Relaxed point defects in Zr7N8 (P-1)

Each is one defect in a periodic cell, named by the atoms that it adds and removes. Nearby atoms may have rearranged, and its site needn't be the most stable one. Unless it was free, the lattice is the bulk crystal's, which may come from another functional.

One interstitial Cl atom (ClN40Zr35), relaxed in r2SCAN with the lattice free:
76
Lattice="4.6356 -5.8764 6.2035 7.4807 0.3109 -6.2385 8.3112 5.2112 6.1953" pbc="T T T"
N 8.487 -0.544 -4.353
Zr 9.305 1.479 -3.91
Zr 9.355 -1.214 -2.39
N 10.147 0.826 -1.942
N 4.553 0.872 -1.897
Zr 11.149 2.826 -1.638
N 7.501 -0.689 -1.098
Zr 8.267 1.397 -0.857
N 10.258 -2.099 -0.458
Zr 11.191 -0.044 -0.106
Zr 5.59 -0.025 0.027
N 13.044 -3.554 0.329
N 7.437 -3.497 0.364
N 6.492 2.019 0.394
N 12.059 2.038 0.366
Zr 2.884 -1.436 0.813
Zr 8.481 -1.445 0.775
Zr 14.117 -1.447 0.778
Zr 13.09 4.09 0.769
N 10.201 -4.903 1.009
N 14.804 0.64 1.041
N 9.236 0.663 1.002
N 3.665 0.656 1.062
Zr 11.188 -2.927 1.532
N 12.293 -1.049 1.546
Zr 5.596 -2.872 1.573
Zr 10.234 2.697 1.569
Zr 15.816 2.658 1.553
N 6.612 -0.874 1.859
Zr 8.312 -4.349 2.294
Zr 12.978 1.147 2.266
Zr 7.392 1.167 2.319
N 9.27 -2.387 2.663
N 14.83 -2.356 2.677
N 3.679 -2.332 2.69
N 8.303 3.186 2.712
N 13.89 3.177 2.65
Cl 10.957 -0.046 3.272
N 6.542 -3.572 3.467
N 12.116 -3.56 3.451
N 5.582 1.972 3.487
N 16.747 1.974 3.45
N 11.089 2.354 3.521
Zr 7.438 -1.519 3.842
Zr 13.03 -1.544 3.804
Zr 12.182 4.044 3.803
N 8.249 0.526 4.328
N 13.818 0.501 4.268
Zr 10.208 -3.052 4.594
Zr 4.626 -3.031 4.575
Zr 14.83 2.491 4.566
Zr 9.223 2.572 4.596
N 5.645 -1.019 5.066
N 16.76 -1.025 5.086
N 10.208 4.582 5.17
Zr 7.33 -4.48 5.347
Zr 6.377 1.089 5.349
Zr 11.916 1.084 5.34
Zr 17.542 1.078 5.324
N 11.121 -1.193 5.389
N 13.936 -2.403 5.748
N 8.371 -2.426 5.769
N 12.986 3.124 5.765
N 7.396 3.152 5.799
Zr 14.846 -0.339 6.124
Zr 9.288 -0.357 6.231
Zr 8.298 5.198 6.186
N 10.165 1.725 6.59
Zr 12.176 -1.763 7.054
N 12.908 0.351 7.219
Zr 9.304 -3.241 7.805
N 15.873 -1.173 8.022
N 10.27 -1.202 8.122
Zr 11.077 0.845 8.531
Zr 11.102 -1.843 10.066
N 11.934 0.178 10.501
